Relaxed point defects in CaIn2P2 (R-3m)

Each is one defect in a periodic cell, named by the atoms that it adds and removes. Nearby atoms may have rearranged, and its site needn't be the most stable one. Unless it was free, the lattice is the bulk crystal's, which may come from another functional.

In in place of one Ca atom (Ca9In21P20, charge -3), relaxed in r2SCAN:
50
Lattice="4.0533 4.6803 8.7325 10.1331 -3.5102 0 6.0799 5.8504 -8.7325" pbc="T T T"
P 14.186 3.497 -6.992
P 10.114 3.536 -6.933
In 14.163 1.197 -5.779
In 8.094 4.738 -5.786
In 12.174 4.687 -5.77
In 6.103 1.137 -2.955
In 10.155 1.174 -2.998
In 14.192 1.21 -2.982
In 8.144 4.749 -2.984
In 12.101 4.78 -2.975
In 16.232 4.755 -2.987
In 10.13 8.379 -2.958
P 10.158 -1.172 -1.85
P 4.08 2.355 -1.825
P 8.127 2.37 -1.827
P 12.158 2.383 -1.81
P 6.076 5.874 -1.802
P 14.166 5.863 -1.78
P 10.098 5.942 -1.73
P 18.196 5.873 -1.662
Ca 8.177 -0.056 -0.101
Ca 4.082 0.031 0.04
Ca 12.182 -0.022 -0.03
Ca 6.11 3.494 -0.011
Ca 10.127 3.527 -0.017
Ca 14.185 3.489 0.003
Ca 12.142 7.041 0.031
Ca 16.166 7.035 0.036
In 20.236 7.024 0.002
Ca 8.078 7.058 0.043
P 6.225 1.13 1.654
P 1.954 1.159 1.667
P 10.156 1.154 1.704
P 14.211 1.065 1.782
P 12.154 4.632 1.804
P 8.112 4.666 1.792
P 16.182 4.658 1.825
P 10.108 8.17 1.841
In 10.112 -1.187 2.927
In 8.15 2.283 2.949
In 4.089 2.061 2.987
In 12.182 2.23 2.963
In 6.042 5.784 2.982
In 10.131 5.833 2.99
In 14.153 5.867 2.956
In 12.153 2.29 5.771
In 8.042 2.382 5.767
In 6.116 5.786 5.779
P 10.118 3.49 6.957
P 6.102 3.543 7.09

In in place of one P atom (Ca10In21P19, charge +2, atomic moments summing to 1 μB), relaxed in r2SCAN:
50
Lattice="4.0533 4.6803 8.7325 10.1331 -3.5102 0 6.0799 5.8504 -8.7325" pbc="T T T"
P 10.16 3.497 -6.922
P 14.187 3.502 -6.886
In 14.157 1.15 -5.82
In 8.134 4.673 -5.798
In 12.16 4.676 -5.737
In 13.83 0.959 -3.04
In 10.105 1.121 -2.97
In 6.067 1.171 -2.971
In 8.454 4.479 -3.019
In 12.212 4.674 -2.962
In 16.239 5.057 -2.996
In 10.147 8.197 -2.968
In 6.071 5.83 -2.399
P 10.154 -1.168 -1.76
P 4.02 2.288 -1.767
P 8.109 2.287 -1.75
P 12.1 2.344 -1.76
P 10.195 5.862 -1.761
P 14.178 5.918 -1.789
P 18.29 5.905 -1.764
Ca 0.03 0.03 0.03
Ca 4.054 -0.03 0.019
Ca 8.113 -0.032 0.026
Ca 12.157 -0.001 0.038
Ca 10.113 3.51 0.044
Ca 14.083 3.565 0.036
Ca 12.185 7.045 0.035
Ca 16.222 7.04 0.008
Ca 8.203 7.081 0.039
Ca 6.073 3.379 0.053
P 8.073 4.699 1.749
P 2.039 1.167 1.848
P 6.079 1.153 1.821
P 14.206 1.18 1.757
P 12.143 4.687 1.811
P 16.19 4.653 1.75
P 10.142 8.194 1.839
P 10.129 1.168 1.858
In 10.135 -1.192 2.948
In 12.182 2.342 2.975
In 4.071 2.361 2.981
In 8.089 2.361 2.974
In 6.067 5.847 2.973
In 10.101 5.835 2.979
In 14.181 5.836 2.973
In 8.087 2.422 5.76
In 12.194 2.396 5.763
In 6.04 5.804 5.767
P 10.141 3.52 6.936
P 6.062 3.51 6.977

In in place of one P atom (Ca10In21P19, charge +4), relaxed in r2SCAN:
50
Lattice="4.0533 4.6803 8.7325 10.1331 -3.5102 0 6.0799 5.8504 -8.7325" pbc="T T T"
P 10.153 3.494 -6.874
P 14.168 3.506 -6.895
In 14.173 1.167 -5.856
In 8.13 4.683 -5.846
In 12.155 4.694 -5.719
In 6.12 5.821 -3.432
In 13.724 0.898 -3.053
In 16.227 5.213 -3.077
In 6.07 1.153 -2.956
In 8.616 4.396 -3.044
In 12.206 4.675 -2.955
In 10.163 8.205 -2.966
In 10.088 1.102 -2.924
P 18.26 5.838 -1.763
P 14.187 5.864 -1.777
P 10.148 -1.173 -1.716
P 4.056 2.331 -1.749
P 8.082 2.333 -1.716
P 12.14 2.351 -1.745
P 10.163 5.877 -1.738
Ca 0.024 0.022 0.017
Ca 4.069 -0.028 0.034
Ca 8.099 -0.027 0.041
Ca 16.218 7.035 0.038
Ca 12.165 0.012 0.079
Ca 6.069 3.395 0.12
Ca 10.11 3.513 0.095
Ca 14.075 3.563 0.121
Ca 12.193 7.032 0.054
Ca 8.195 7.065 0.102
P 2.046 1.175 1.845
P 6.077 1.153 1.841
P 14.211 1.189 1.792
P 8.066 4.701 1.784
P 12.14 4.688 1.846
P 16.194 4.657 1.833
P 10.127 1.179 1.905
P 10.143 8.18 1.852
In 10.126 -1.192 2.87
In 12.194 2.344 3.019
In 4.08 2.368 2.998
In 8.07 2.367 3.007
In 6.069 5.827 3.032
In 10.094 5.818 3.01
In 14.159 5.838 3.024
In 8.082 2.435 5.779
In 12.188 2.401 5.797
In 6.041 5.797 5.811
P 6.063 3.503 7.017
P 10.134 3.511 6.963

In in place of one P atom (Ca10In21P19, charge -2), loosely relaxed in r2SCAN:
50
Lattice="4.0533 4.6803 8.7325 10.1331 -3.5102 0 6.0799 5.8504 -8.7325" pbc="T T T"
P 10.189 3.478 -7.011
P 14.207 3.503 -6.933
In 12.172 4.65 -5.769
In 14.115 1.141 -5.732
In 8.188 4.647 -5.735
In 14.123 1.127 -2.952
In 6.058 1.197 -2.958
In 10.109 1.162 -2.981
In 8.178 4.645 -2.957
In 12.212 4.676 -2.971
In 16.243 4.755 -2.96
In 10.129 8.163 -2.959
P 10.158 -1.165 -1.796
P 3.989 2.261 -1.779
P 8.104 2.271 -1.788
P 12.078 2.342 -1.8
P 10.22 5.841 -1.787
P 14.184 5.918 -1.795
P 18.307 5.928 -1.791
In 6.082 5.851 -1.731
Ca 0.019 0.01 0.024
Ca 4.039 -0.019 -0.007
Ca 8.118 -0.014 -0.004
Ca 12.161 0.006 -0.016
Ca 6.058 3.446 0.018
Ca 10.102 3.53 -0.041
Ca 14.113 3.534 -0.009
Ca 12.169 7.035 -0.006
Ca 16.24 6.998 -0.046
Ca 8.166 7.055 0.021
P 10.13 1.214 1.72
P 16.179 4.665 1.719
P 14.151 1.149 1.807
P 2.027 1.16 1.802
P 6.081 1.151 1.812
P 8.108 4.673 1.809
P 12.141 4.695 1.805
P 10.152 8.209 1.821
In 6.057 5.86 2.919
In 10.135 -1.106 2.991
In 4.029 2.326 2.982
In 8.124 2.342 2.975
In 12.133 2.342 2.966
In 14.207 5.849 2.953
In 10.122 5.864 2.984
In 6.061 5.827 5.728
In 8.099 2.355 5.77
In 12.187 2.369 5.761
P 6.061 3.512 6.922
P 10.139 3.521 6.931

In in place of one P atom (Ca10In21P19, charge +3, atomic moments summing to 0.5 μB), relaxed in r2SCAN:
50
Lattice="4.0533 4.6803 8.7325 10.1331 -3.5102 0 6.0799 5.8504 -8.7325" pbc="T T T"
P 10.175 3.488 -6.932
P 14.184 3.504 -6.9
In 14.202 1.172 -5.847
In 8.165 4.67 -5.817
In 12.158 4.673 -5.733
In 13.707 0.954 -3.08
In 16.178 5.144 -3.075
In 10.064 1.096 -2.96
In 6.078 1.173 -2.967
In 8.49 4.465 -3.042
In 12.191 4.674 -2.961
In 10.148 8.199 -2.973
In 6.071 5.829 -2.621
P 4.055 2.355 -1.769
P 18.244 5.829 -1.771
P 10.182 5.873 -1.755
P 14.166 5.908 -1.789
P 10.146 -1.185 -1.74
P 8.108 2.309 -1.737
P 12.088 2.342 -1.749
Ca 0.025 0.018 0.021
Ca 4.067 -0.025 0.017
Ca 8.108 -0.031 0.031
Ca 12.189 7.04 0.042
Ca 16.222 7.033 0.01
Ca 12.167 0.003 0.06
Ca 6.095 3.391 0.098
Ca 10.11 3.513 0.064
Ca 14.093 3.559 0.063
Ca 8.221 7.06 0.093
P 6.082 1.147 1.829
P 2.055 1.159 1.836
P 14.218 1.185 1.771
P 8.082 4.695 1.779
P 12.15 4.681 1.82
P 16.208 4.658 1.797
P 10.163 8.192 1.848
P 10.133 1.167 1.881
In 10.149 -1.216 2.893
In 12.195 2.339 2.99
In 4.08 2.361 2.984
In 8.085 2.352 2.99
In 6.077 5.842 2.998
In 10.116 5.831 2.993
In 14.176 5.843 2.987
In 8.075 2.44 5.765
In 12.176 2.38 5.775
In 6.038 5.815 5.781
P 10.135 3.521 6.943
P 6.06 3.525 6.987

In in place of one P atom (Ca10In21P19, charge +1, atomic moments summing to 0.5 μB), relaxed in r2SCAN:
50
Lattice="4.0533 4.6803 8.7325 10.1331 -3.5102 0 6.0799 5.8504 -8.7325" pbc="T T T"
P 10.164 3.5 -6.933
P 14.205 3.513 -6.88
In 14.167 1.159 -5.812
In 8.156 4.669 -5.74
In 12.167 4.677 -5.737
In 13.875 0.971 -3.029
In 10.126 1.101 -2.988
In 6.078 1.159 -2.98
In 12.197 4.691 -2.956
In 10.13 8.188 -2.973
In 8.311 4.479 -2.945
In 16.167 4.976 -2.907
In 6.057 5.842 -2.233
P 10.167 -1.182 -1.774
P 8.143 2.221 -1.776
P 4.02 2.271 -1.777
P 12.104 2.339 -1.776
P 10.178 5.852 -1.78
P 18.284 5.912 -1.766
P 14.136 5.978 -1.766
Ca 0.027 0.03 0.038
Ca 4.048 -0.032 0.022
Ca 8.13 -0.04 0.022
Ca 12.161 -0.006 0.029
Ca 6.103 3.375 0.007
Ca 10.116 3.504 0.013
Ca 14.098 3.596 -0.008
Ca 8.199 7.089 0.01
Ca 12.159 7.053 0.036
Ca 16.224 7.054 0.005
P 14.217 1.186 1.727
P 8.081 4.697 1.732
P 16.203 4.66 1.742
P 6.088 1.157 1.811
P 10.138 1.176 1.825
P 12.146 4.687 1.796
P 10.15 8.202 1.839
P 2.032 1.166 1.862
In 10.149 -1.154 3.016
In 12.187 2.341 2.962
In 4.074 2.368 2.967
In 8.107 2.364 2.966
In 6.076 5.848 2.952
In 10.104 5.842 2.966
In 14.19 5.839 2.957
In 8.075 2.426 5.758
In 12.196 2.373 5.757
In 6.043 5.798 5.752
P 10.143 3.518 6.931
P 6.05 3.517 6.963

In in place of one P atom (Ca10In21P19, charge -1, atomic moments summing to 0.4 μB), relaxed in r2SCAN:
50
Lattice="4.0533 4.6803 8.7325 10.1331 -3.5102 0 6.0799 5.8504 -8.7325" pbc="T T T"
P 10.176 3.488 -6.975
P 14.21 3.499 -6.896
In 12.172 4.667 -5.758
In 14.127 1.131 -5.733
In 8.166 4.647 -5.723
In 10.112 1.145 -2.987
In 6.055 1.182 -2.97
In 12.226 4.682 -2.965
In 10.135 8.17 -2.962
In 14.02 1.061 -2.937
In 8.269 4.58 -2.936
In 16.249 4.881 -2.925
In 6.077 5.853 -1.978
P 10.161 -1.164 -1.788
P 3.982 2.241 -1.772
P 8.11 2.246 -1.784
P 12.061 2.347 -1.785
P 10.231 5.842 -1.779
P 14.181 5.946 -1.781
P 18.321 5.947 -1.773
Ca 0.024 0.021 0.039
Ca 4.038 -0.027 0.01
Ca 8.119 -0.024 0.011
Ca 12.151 -0.002 0.004
Ca 6.062 3.435 -0.026
Ca 10.102 3.514 -0.017
Ca 14.114 3.539 -0.042
Ca 12.168 7.041 0.012
Ca 16.24 7.023 -0.017
Ca 8.17 7.066 -0.023
P 16.187 4.656 1.717
P 2.026 1.157 1.835
P 6.079 1.162 1.804
P 10.13 1.196 1.767
P 14.175 1.16 1.772
P 8.089 4.687 1.762
P 12.144 4.686 1.791
P 10.143 8.205 1.827
In 14.199 5.836 2.948
In 6.061 5.855 2.933
In 10.14 -1.126 3.018
In 4.044 2.342 2.977
In 12.154 2.342 2.961
In 8.109 2.356 2.965
In 10.111 5.854 2.967
In 6.045 5.807 5.74
In 8.092 2.385 5.764
In 12.196 2.384 5.758
P 6.057 3.508 6.942
P 10.141 3.521 6.933

P in place of one Ca atom (Ca9In20P21, charge -1), loosely relaxed in r2SCAN:
50
Lattice="4.0533 4.6803 8.7325 10.1331 -3.5102 0 6.0799 5.8504 -8.7325" pbc="T T T"
P 10.151 3.543 -6.945
P 14.117 3.605 -6.762
In 8.087 4.745 -5.856
In 14.099 1.234 -5.704
In 12.112 4.77 -5.68
In 10.381 8.117 -3.097
In 6.105 1.183 -2.974
In 10.146 1.167 -2.989
In 8.113 4.686 -3.021
In 16.24 4.663 -2.963
In 14.164 1.163 -2.933
In 12.154 4.72 -2.903
P 18.491 5.778 -1.981
P 10.164 -1.118 -1.811
P 4.063 2.321 -1.802
P 8.114 2.361 -1.817
P 12.153 2.357 -1.772
P 6.072 5.835 -1.802
P 10.1 5.881 -1.758
P 14.24 5.864 -1.763
Ca 8.153 -0.063 -0.002
Ca 4.045 -0.013 -0.029
Ca 12.144 -0.036 -0.012
Ca 6.073 3.502 -0.011
Ca 10.12 3.519 -0.006
Ca 14.176 3.529 0.005
Ca 7.994 6.992 0.018
Ca 12.166 7.083 -0.013
P 19.212 6.268 0.075
Ca 16.342 7.004 0.064
P 6.114 1.172 1.701
P 10.018 8.338 1.676
P 2.053 1.197 1.756
P 10.156 1.17 1.774
P 14.182 1.177 1.774
P 8.073 4.665 1.792
P 12.128 4.721 1.768
P 16.172 4.673 1.84
In 4.073 2.295 2.887
In 12.154 2.354 2.947
In 10.059 5.881 2.919
In 10.175 -1.179 2.953
In 8.115 2.297 2.951
In 6.044 5.835 3.017
In 14.15 5.897 2.965
In 8.155 2.338 5.74
In 12.271 2.384 5.747
In 6.055 5.803 5.817
P 6.172 3.47 6.921
P 10.193 3.493 6.907

P in place of one Ca atom (Ca9In20P21, charge -3), loosely relaxed in r2SCAN:
50
Lattice="4.0533 4.6803 8.7325 10.1331 -3.5102 0 6.0799 5.8504 -8.7325" pbc="T T T"
P 10.167 3.557 -6.927
P 14.089 3.586 -6.828
In 14.198 1.224 -5.794
In 8.14 4.722 -5.728
In 12.157 4.757 -5.665
In 10.277 8.152 -3.093
In 10.152 1.191 -2.978
In 14.185 1.221 -2.981
In 16.139 4.683 -3.027
In 6.099 1.127 -2.882
In 8.139 4.745 -2.934
In 12.112 4.766 -2.879
P 18.311 5.9 -2.292
P 10.138 -1.12 -1.852
P 4.047 2.355 -1.808
P 8.123 2.369 -1.771
P 12.156 2.382 -1.751
P 6.083 5.888 -1.757
P 10.107 5.939 -1.687
P 14.185 5.88 -1.732
P 19.092 6.123 -0.304
Ca 8.16 -0.117 -0.02
Ca 12.147 -0.058 -0.029
Ca 4.025 -0.023 -0.035
Ca 6.091 3.521 -0.017
Ca 10.13 3.544 0.013
Ca 14.201 3.552 0.014
Ca 16.415 6.963 0.005
Ca 12.022 7.222 0.078
Ca 8.142 7.076 0.16
P 10.166 1.15 1.729
P 14.204 1.148 1.743
P 6.123 1.152 1.67
P 12.156 4.756 1.741
P 2.05 1.153 1.761
P 8.112 4.649 1.847
P 16.178 4.67 1.873
P 10.176 8.098 2.104
In 10.132 -1.22 2.907
In 4.091 2.261 2.874
In 8.131 2.265 2.937
In 12.181 2.392 2.865
In 6.054 5.82 3.003
In 14.162 5.915 2.969
In 10.153 5.774 3.096
In 12.204 2.458 5.627
In 8.134 2.324 5.736
In 6.048 5.82 5.799
P 6.145 3.484 6.878
P 10.171 3.449 6.954

P in place of one Ca atom (Ca9In20P21, charge -5), loosely relaxed in r2SCAN:
50
Lattice="4.0533 4.6803 8.7325 10.1331 -3.5102 0 6.0799 5.8504 -8.7325" pbc="T T T"
P 14.555 3.203 -7.559
P 10.085 3.563 -7.029
In 14.163 1.278 -5.856
In 12.407 4.52 -5.871
In 8.08 4.728 -5.833
In 14.136 1.326 -3.023
In 8.055 4.74 -2.992
In 11.995 4.784 -3.042
In 16.338 4.904 -2.967
In 10.097 0.897 -2.859
In 6.061 1.166 -2.945
In 10.143 8.219 -2.925
P 4.022 2.418 -1.867
P 8.056 2.404 -1.801
P 12.111 2.417 -1.798
P 14.078 5.845 -1.767
P 6.023 5.912 -1.797
P 10.004 5.89 -1.662
P 18.609 6.009 -1.406
P 10.184 -1.666 -1.332
Ca 8.112 -0.009 -0.086
Ca 12.128 0.014 -0.053
Ca 16.142 7.009 -0.053
Ca 4.005 0.015 -0.034
Ca 6.042 3.542 -0.03
Ca 10.094 3.524 -0.013
Ca 14.13 3.555 -0.036
Ca 12.083 7.099 0.014
Ca 8.047 7.065 0.065
P 10.141 1.141 1.729
P 6.072 1.17 1.711
P 2.052 1.2 1.758
P 14.162 1.169 1.79
P 8.045 4.67 1.83
P 12.106 4.659 1.817
P 16.141 4.702 1.804
P 10.096 8.101 1.885
In 9.956 -1.318 2.913
In 8.105 2.259 2.901
In 4.035 2.26 2.99
In 12.132 2.306 3.001
In 10.091 5.826 3.017
In 6.004 5.882 2.996
In 14.119 5.976 3.039
In 8.13 2.263 5.689
In 12.232 2.299 5.838
In 6.025 5.824 5.807
P 6.194 3.453 6.858
P 10.137 3.487 6.915
P 4.027 4.606 8.61

P in place of one Ca atom (Ca9In20P21, charge -2, atomic moments summing to 0.5 μB), loosely relaxed in r2SCAN:
50
Lattice="4.0533 4.6803 8.7325 10.1331 -3.5102 0 6.0799 5.8504 -8.7325" pbc="T T T"
P 10.158 3.545 -6.93
P 14.115 3.568 -6.831
In 14.18 1.203 -5.771
In 8.106 4.715 -5.78
In 12.149 4.738 -5.692
In 10.327 8.15 -3.083
In 10.152 1.189 -2.976
In 14.187 1.189 -2.968
In 8.127 4.713 -2.971
In 16.164 4.67 -3.009
In 6.1 1.148 -2.921
In 12.133 4.736 -2.903
P 18.358 5.881 -2.196
P 10.147 -1.111 -1.829
P 4.056 2.344 -1.794
P 8.12 2.365 -1.779
P 12.166 2.371 -1.764
P 6.083 5.869 -1.774
P 14.2 5.87 -1.755
P 10.107 5.909 -1.727
P 19.094 6.235 -0.185
Ca 8.151 -0.083 -0.006
Ca 4.037 -0.015 -0.021
Ca 12.145 -0.048 -0.013
Ca 6.087 3.517 0
Ca 10.13 3.533 0.009
Ca 14.193 3.534 0.014
Ca 16.331 6.98 0.029
Ca 12.117 7.128 0.037
Ca 8.076 7.067 0.073
P 6.12 1.159 1.705
P 2.051 1.166 1.768
P 10.155 1.159 1.759
P 14.197 1.158 1.77
P 8.107 4.675 1.823
P 12.152 4.725 1.76
P 16.178 4.667 1.861
P 10.138 8.15 1.917
In 10.147 -1.212 2.92
In 4.075 2.276 2.89
In 8.123 2.301 2.947
In 12.167 2.37 2.899
In 6.058 5.826 3.015
In 10.136 5.832 3.029
In 14.16 5.9 2.973
In 8.135 2.34 5.742
In 12.227 2.468 5.668
In 6.052 5.819 5.816
P 6.153 3.484 6.918
P 10.173 3.47 6.945

P in place of one Ca atom (Ca9In20P21, charge -4, atomic moments summing to 0.5 μB), loosely relaxed in r2SCAN:
50
Lattice="4.0533 4.6803 8.7325 10.1331 -3.5102 0 6.0799 5.8504 -8.7325" pbc="T T T"
P 14.536 3.235 -7.468
P 10.124 3.578 -7.01
In 14.197 1.232 -5.834
In 12.388 4.584 -5.838
In 8.084 4.718 -5.83
In 14.13 1.286 -3.012
In 8.083 4.718 -2.993
In 12.009 4.762 -3.021
In 16.268 4.786 -2.998
In 10.132 0.919 -2.873
In 6.062 1.16 -2.934
In 10.17 8.203 -2.932
P 4.014 2.399 -1.85
P 8.075 2.387 -1.801
P 12.125 2.423 -1.786
P 14.136 5.84 -1.802
P 6.035 5.887 -1.804
P 10.026 5.893 -1.662
P 18.508 5.97 -1.528
P 10.13 -1.627 -1.388
P 20.055 6.959 -0.184
Ca 8.098 0.003 -0.059
Ca 12.118 0.001 -0.06
Ca 4 0.026 -0.024
Ca 6.045 3.535 -0.027
Ca 10.098 3.527 -0.005
Ca 14.148 3.541 -0.023
Ca 16.157 7.014 -0.026
Ca 12.11 7.096 0.017
Ca 8.065 7.066 0.07
P 6.074 1.184 1.717
P 10.141 1.154 1.736
P 2.053 1.207 1.785
P 14.166 1.157 1.791
P 8.055 4.672 1.831
P 12.128 4.678 1.802
P 16.162 4.705 1.815
P 10.114 8.08 1.891
In 10 -1.263 2.886
In 8.099 2.279 2.913
In 4.048 2.271 2.991
In 12.146 2.331 2.967
In 10.104 5.813 3.025
In 6.013 5.879 2.998
In 14.137 5.978 3.032
In 8.116 2.289 5.7
In 12.201 2.33 5.791
In 6.015 5.83 5.808
P 6.177 3.467 6.88
P 10.128 3.486 6.935

P in place of one In atom (Ca10In19P21, charge +2), relaxed in r2SCAN:
50
Lattice="4.0533 4.6803 8.7325 10.1331 -3.5102 0 6.0799 5.8504 -8.7325" pbc="T T T"
P 10.15 3.449 -6.952
P 14.167 3.453 -6.959
In 12.157 4.647 -5.769
In 8.126 4.675 -5.777
In 14.223 1.128 -5.745
In 6.106 1.162 -2.961
In 10.122 1.187 -2.961
In 14.193 1.187 -2.979
In 8.104 4.678 -2.987
In 12.157 4.679 -2.977
In 16.201 4.665 -2.986
In 10.106 8.166 -2.946
P 10.151 -1.194 -1.89
P 4.018 2.323 -1.877
P 8.106 2.349 -1.773
P 12.162 2.328 -1.796
P 6.074 5.842 -1.799
P 10.121 5.83 -1.78
P 14.188 5.836 -1.787
P 18.214 5.836 -1.784
Ca 12.115 -0.039 -0.06
Ca 6.058 3.487 -0.057
Ca 10.158 3.479 -0.05
Ca 4.051 -0.015 -0.009
Ca 8.103 -0.012 -0.016
Ca 14.165 3.513 -0.036
Ca 8.102 7.016 -0.037
Ca 12.157 7.015 -0.03
Ca 16.203 7.051 -0.044
P 6.085 1.148 1.781
P 2.061 1.208 1.785
P 10.151 1.181 1.785
P 12.079 4.669 1.782
P 10.146 8.189 1.76
P 14.428 1.308 1.999
P 16.185 4.38 2.01
P 7.838 4.818 1.984
P 6.063 5.841 2.906
In 10.115 -1.191 2.963
In 4.107 2.305 3.019
In 8.068 2.306 2.999
In 12.148 2.378 3.009
In 14.089 5.815 3.006
In 10.1 5.908 2.998
In 6.074 5.836 5.689
In 8.127 2.318 5.77
In 12.128 2.31 5.774
P 6.077 3.535 6.853
P 10.13 3.511 6.94
Ca 4.053 4.672 8.72

P in place of one In atom (Ca10In19P21, charge -2), loosely relaxed in r2SCAN:
50
Lattice="4.0533 4.6803 8.7325 10.1331 -3.5102 0 6.0799 5.8504 -8.7325" pbc="T T T"
Ca 16.178 2.327 -8.704
P 10.118 3.527 -6.915
P 14.193 3.545 -6.925
In 14.118 1.133 -5.828
In 8.09 4.679 -5.752
In 12.151 4.691 -5.771
In 14.21 1.121 -3.043
In 6.037 1.158 -3.045
In 10.162 1.15 -3.002
In 8.124 4.681 -2.958
In 12.181 4.681 -2.98
In 16.219 4.678 -2.972
In 10.166 8.185 -2.955
P 3.957 2.294 -1.883
P 8.088 2.312 -1.867
P 12.242 2.299 -1.822
P 6.064 5.831 -1.815
P 10.153 5.842 -1.804
P 14.183 5.858 -1.812
P 18.25 5.859 -1.811
P 10.099 -1.132 -1.72
Ca 10.293 3.417 -0.112
Ca 4.017 0.01 0.001
Ca 6.104 3.53 0.007
Ca 8.076 7.018 0.046
Ca 16.205 7.082 -0.029
Ca 12.175 -0.007 0.075
Ca 8.101 0.063 0.059
Ca 14.256 3.534 0.078
Ca 12.157 6.989 0.052
P 8.361 4.586 1.392
P 16.236 4.807 1.622
P 1.981 1.154 1.792
P 6.024 1.192 1.792
P 10.112 1.201 1.838
P 12.209 4.688 1.826
P 10.135 8.188 1.806
P 14.277 1.24 2.047
In 10.049 5.786 2.875
In 14.302 5.799 2.928
In 10.122 -1.117 2.962
In 4.002 2.331 2.998
In 12.102 2.368 3.004
In 7.832 2.681 3.003
P 5.999 5.076 3.264
In 5.859 5.738 5.726
In 8.081 2.369 5.773
In 12.144 2.373 5.793
P 10.115 3.554 6.953
P 6.06 3.458 7.063

P in place of one In atom (Ca10In19P21, charge -4), relaxed in r2SCAN:
50
Lattice="4.0533 4.6803 8.7325 10.1331 -3.5102 0 6.0799 5.8504 -8.7325" pbc="T T T"
P 10.073 3.484 -6.913
P 14.165 3.526 -6.907
In 14.135 1.137 -5.759
In 12.094 4.64 -5.758
In 8.102 4.74 -5.742
In 5.992 1.211 -2.988
In 12.166 4.683 -2.95
In 10.165 8.249 -2.997
In 10.1 1.128 -2.942
In 14.201 1.145 -2.943
In 8.078 4.684 -2.935
In 16.166 4.698 -2.943
P 12.156 2.337 -1.805
P 8.063 2.359 -1.791
P 6.072 5.873 -1.775
P 10.123 5.883 -1.808
P 18.219 5.917 -1.849
P 9.991 -1.113 -1.656
P 4.071 2.38 -1.735
P 14.157 5.723 -1.61
Ca 3.96 0.024 -0.073
Ca 12.081 -0.045 -0.059
Ca 10.134 -3.436 -0.028
Ca 7.992 0.04 0.014
Ca 10.181 3.492 -0.045
Ca 12.12 7.048 0.016
Ca 16.195 7.044 0.03
Ca 8.068 7.187 -0.035
Ca 14.24 3.449 0.175
Ca 6.107 3.651 0.308
P 8.37 4.93 1.49
P 13.927 1.147 1.686
P 16.254 4.748 1.726
P 5.939 1.056 1.752
P 1.995 1.206 1.835
P 10.006 1.222 1.824
P 12.206 4.714 1.811
P 10.165 8.306 1.783
In 4.064 2.468 2.933
In 10.187 5.932 2.921
In 10.097 -1.122 2.971
In 12.101 2.358 2.955
In 14.282 5.772 2.979
P 7.042 4.296 3.052
In 7.946 1.987 3.18
In 6.081 6.073 5.081
In 12.146 2.431 5.758
In 8.019 2.211 5.91
P 10.055 3.525 6.921
P 6.041 3.582 6.915

P in place of one In atom (Ca10In19P21, charge +1, atomic moments summing to 0.5 μB), loosely relaxed in r2SCAN:
50
Lattice="4.0533 4.6803 8.7325 10.1331 -3.5102 0 6.0799 5.8504 -8.7325" pbc="T T T"
Ca 6.085 5.847 -8.73
P 10.151 3.441 -6.94
P 14.163 3.447 -6.939
In 8.126 4.667 -5.771
In 12.155 4.653 -5.767
In 14.192 1.103 -5.742
In 6.069 1.165 -2.957
In 10.123 1.15 -2.955
In 14.183 1.156 -2.965
In 8.105 4.67 -2.985
In 12.156 4.674 -2.977
In 16.206 4.674 -2.983
In 10.139 8.189 -2.946
P 10.136 -1.181 -1.795
P 4.026 2.326 -1.805
P 8.103 2.333 -1.794
P 12.15 2.326 -1.799
P 6.074 5.844 -1.815
P 10.125 5.838 -1.799
P 14.182 5.843 -1.797
P 18.227 5.843 -1.792
Ca 6.067 3.491 -0.058
Ca 14.161 3.512 -0.051
Ca 4.05 -0.008 0.003
Ca 8.102 -0.013 0.005
Ca 12.138 -0.025 -0.024
Ca 10.132 3.488 -0.038
Ca 8.111 7.016 -0.049
Ca 12.154 7.008 -0.008
Ca 16.204 7.024 -0.037
P 2.062 1.204 1.812
P 6.088 1.155 1.785
P 10.15 1.186 1.816
P 12.086 4.665 1.787
P 10.14 8.185 1.776
P 14.373 1.293 1.893
P 16.19 4.432 1.903
P 7.898 4.786 1.877
P 6.059 5.839 2.808
In 10.111 -1.189 2.968
In 4.112 2.348 3.005
In 8.069 2.338 2.996
In 12.17 2.372 3.007
In 14.124 5.784 2.998
In 10.078 5.884 2.99
In 6.067 5.843 5.684
In 8.103 2.345 5.781
In 12.157 2.334 5.788
P 6.078 3.523 6.936
P 10.13 3.509 6.946

P in place of one In atom (Ca10In19P21, charge -1, atomic moments summing to 0.5 μB), loosely relaxed in r2SCAN:
50
Lattice="4.0533 4.6803 8.7325 10.1331 -3.5102 0 6.0799 5.8504 -8.7325" pbc="T T T"
P 10.105 3.525 -6.933
P 14.196 3.528 -6.925
In 14.082 1.141 -5.796
In 8.09 4.693 -5.762
In 12.145 4.664 -5.767
In 6.06 1.179 -2.964
In 10.146 1.172 -2.984
In 14.173 1.18 -2.998
In 8.094 4.698 -2.971
In 12.14 4.685 -2.959
In 16.203 4.705 -2.978
In 10.146 8.2 -2.958
P 10.142 -1.142 -1.763
P 4.031 2.347 -1.811
P 8.105 2.346 -1.811
P 12.163 2.348 -1.76
P 6.059 5.87 -1.815
P 10.104 5.858 -1.766
P 14.164 5.866 -1.804
P 18.237 5.87 -1.804
Ca 6.07 3.497 -0.061
Ca 10.129 -3.493 0.008
Ca 4.032 -0.002 -0.021
Ca 8.118 0.004 0.005
Ca 12.191 -0.029 0.012
Ca 10.123 3.491 0.006
Ca 14.213 3.572 0.027
Ca 12.136 7.038 0.017
Ca 16.197 7.042 0.013
Ca 8.037 7.076 0.023
P 6.084 1.129 1.747
P 16.184 4.733 1.714
P 2.022 1.178 1.795
P 10.213 1.184 1.807
P 14.351 1.235 1.849
P 7.97 4.71 1.794
P 12.094 4.708 1.809
P 10.105 8.213 1.802
In 14.224 5.824 2.939
In 10.139 -1.154 2.965
In 4.113 2.335 2.973
In 8.074 2.333 2.961
In 12.231 2.386 2.994
In 10.041 5.887 2.978
P 6.097 4.689 3.113
In 6.051 5.879 5.604
In 8.081 2.36 5.762
In 12.183 2.368 5.784
P 10.131 3.525 6.927
P 6.069 3.526 6.961
